Relaxed surfaces of AlAs (P63mc)

Miller indices refer to the conventional cell with roughly a = 4.0 Å, c = 6.6 Å. A slab's termination, or an adsorbate's site, needn't be the most stable one. Unless it was free, the lattice is the bulk crystal's, which may come from another functional.

A (10-10) slab (8 Al and 8 As atoms), relaxed in r2SCAN+rVV10:
16
Lattice="3.9964 0 0 0 6.5724 0 0 0 25.4567" pbc="T T F"
As 1.998 2.548 6.724
Al 1.998 0.336 7.497
Al 0 3.145 8.017
As 0 5.669 8.106
As 0 2.415 10.392
Al 0 6.525 10.452
Al 1.998 3.218 11.554
As 1.998 5.682 11.588
As 1.998 2.396 13.869
Al 1.998 6.504 13.903
Al 0 3.238 15.005
As 0 5.701 15.064
As 0 2.383 17.35
Al 0 6.431 17.44
Al 1.998 3.622 17.96
As 1.998 5.834 18.733

A (11-20) slab (14 Al and 14 As atoms), relaxed in r2SCAN+rVV10:
28
Lattice="6.5724 0 0 0 6.922 0 0 0 25.9092" pbc="T T F"
As 2.474 1.272 6.762
As 5.76 5.65 6.762
Al 0.226 0.777 7.428
Al 3.512 6.145 7.428
Al 3.22 2.269 8.874
Al 6.506 4.653 8.874
As 5.7 2.322 8.951
As 2.414 4.6 8.951
As 2.418 1.161 10.94
As 5.704 5.761 10.94
Al 6.523 1.158 10.969
Al 3.237 5.764 10.969
Al 3.233 2.296 12.955
As 5.694 2.317 12.955
As 2.407 4.605 12.955
Al 6.519 4.626 12.955
Al 6.523 1.158 14.94
Al 3.237 5.764 14.94
As 2.418 1.161 14.97
As 5.704 5.761 14.97
Al 3.22 2.269 17.035
As 5.7 2.322 16.959
As 2.414 4.6 16.959
Al 6.506 4.653 17.035
Al 0.226 0.777 18.481
Al 3.512 6.145 18.481
As 2.474 1.272 19.147
As 5.76 5.65 19.147

A (21-30) slab (16 Al and 16 As atoms), relaxed in r2SCAN+rVV10:
32
Lattice="6.5724 0 0 0 10.5735 0 0 0 23.513" pbc="T T F"
As 2.469 8.402 6.758
As 5.742 5.904 7.249
Al 0.238 8.023 7.518
Al 3.493 6.521 7.809
As 2.505 1.586 8.003
Al 3.13 9.873 8.62
As 5.647 9.815 8.695
Al 0.289 1.332 8.755
Al 6.494 5.314 9.503
As 2.401 5.245 9.567
Al 3.196 2.923 9.918
As 5.675 3.033 9.992
As 2.39 9.054 10.855
Al 6.483 9.051 10.924
Al 3.213 6.771 11.321
As 5.687 6.766 11.341
As 2.401 2.297 12.172
Al 6.499 2.292 12.192
Al 3.197 0.012 12.589
As 5.676 0.009 12.658
As 2.389 6.03 13.521
Al 6.482 6.14 13.595
As 5.688 3.818 13.946
Al 3.208 3.749 14.01
Al 3.575 7.731 14.758
As 2.361 9.822 14.818
Al 6.416 9.764 14.893
As 5.791 7.477 15.51
Al 0.207 2.542 15.704
Al 3.524 1.04 15.995
As 2.455 3.159 16.264
As 5.755 0.661 16.755

A (10-10) slab (12 Al and 12 As atoms), relaxed in r2SCAN+rVV10 with the first 8 atoms held:
24
Lattice="3.9964 0 0 0 6.5724 0 0 0 32.3786" pbc="T T F"
As 1.998 2.459 13.882
Al 1.998 6.571 13.882
Al 0 3.285 15.036
As 0 5.745 15.036
As 0 2.459 17.343
Al 0 6.571 17.343
Al 1.998 3.285 18.497
As 1.998 5.745 18.497
As 1.998 2.599 6.728
Al 1.998 0.384 7.494
Al 0 3.193 8.023
As 0 5.718 8.101
Al 0 0.005 10.446
As 0 2.467 10.398
Al 1.998 3.265 11.565
As 1.998 5.732 11.579
As 1.998 2.446 20.8
Al 1.998 6.551 20.814
Al 0 3.291 21.933
As 0 5.753 21.981
As 0 2.432 24.277
Al 0 6.479 24.356
Al 1.998 3.671 24.885
As 1.998 5.885 25.65
